Relaxed surfaces of TiVC (R-3m)

Miller indices refer to the conventional cell with roughly a = 3.0 Å, c = 28.1 Å. A slab's termination, or an adsorbate's site, needn't be the most stable one. Unless it was free, the lattice is the bulk crystal's, which may come from another functional.

A (0001) slab (4 C, 4 Ti and 4 V atoms), relaxed in r2SCAN:
12
Lattice="2.9668 0 0 -1.4834 2.5693 0 0 0 30.9655" pbc="T T F"
Ti 0 0 7.375
C 0 1.713 8.564
V 1.483 0.856 9.656
V 0 0 11.943
C 0 1.713 13.004
Ti 1.483 0.856 14.239
Ti 0 1.713 16.726
C 1.483 0.856 17.961
V 0 0 19.023
V 0 1.713 21.309
C 1.483 0.856 22.401
Ti 0 0 23.591

A (10-17) slab (10 C, 10 Ti and 10 V atoms), relaxed in r2SCAN:
30
Lattice="2.9668 0 0 -1.4834 11.1305 0 0 0 23.8779" pbc="T T F"
C 1.483 5.829 7.528
C 0 10.881 7.477
Ti 0 1.206 7.586
Ti 0 4.378 7.628
V 1.483 9.596 7.72
V 0 7.111 7.936
V 0 10.979 9.627
C 0 1.205 9.681
Ti 1.483 2.683 9.664
Ti 1.483 5.634 9.754
C 0 7.151 9.898
V 1.483 8.536 10.016
V 0 1.265 11.71
C 1.483 2.626 11.803
Ti 0 4.11 11.917
Ti 0 7.08 11.961
C 1.483 8.564 12.075
V 0 9.925 12.168
V 1.483 2.654 13.862
C 0 4.039 13.98
Ti 1.483 5.556 14.124
Ti 1.483 8.507 14.214
C 0 9.985 14.197
V 0 0.211 14.251
V 0 4.079 15.942
V 1.483 1.594 16.158
Ti 0 6.812 16.25
C 1.483 5.361 16.35
Ti 0 9.984 16.292
C 0 0.309 16.401

A (1 0 -1 10) slab (12 C, 12 Ti and 12 V atoms), relaxed in r2SCAN:
36
Lattice="2.9668 0 0 0 12.7003 0 0 0 25.6686" pbc="T T F"
Ti 0 5.882 7.415
C 1.483 4.455 7.555
V 0 3.211 7.99
C 0 12.17 8.43
V 1.483 0.808 8.627
Ti 1.483 10.747 8.712
Ti 1.483 7.717 9.266
C 0 6.274 9.457
V 1.483 4.912 9.652
V 0 2.572 10.439
C 1.483 1.18 10.551
Ti 0 12.363 10.66
Ti 0 9.489 11.092
C 1.483 8.007 11.337
V 0 6.644 11.471
V 1.483 4.302 12.344
C 0 2.942 12.458
Ti 1.483 1.456 12.593
Ti 1.483 11.245 13.075
C 0 9.758 13.211
V 1.483 8.398 13.325
V 0 6.056 14.197
C 1.483 4.693 14.332
Ti 0 3.211 14.577
Ti 0 0.337 15.009
C 1.483 11.52 15.117
V 0 10.128 15.23
V 1.483 7.788 16.017
C 0 6.426 16.211
Ti 1.483 4.984 16.403
Ti 1.483 1.953 16.956
V 1.483 11.892 17.042
C 0 0.53 17.238
V 0 9.489 17.679
C 1.483 8.245 18.113
Ti 0 6.818 18.254
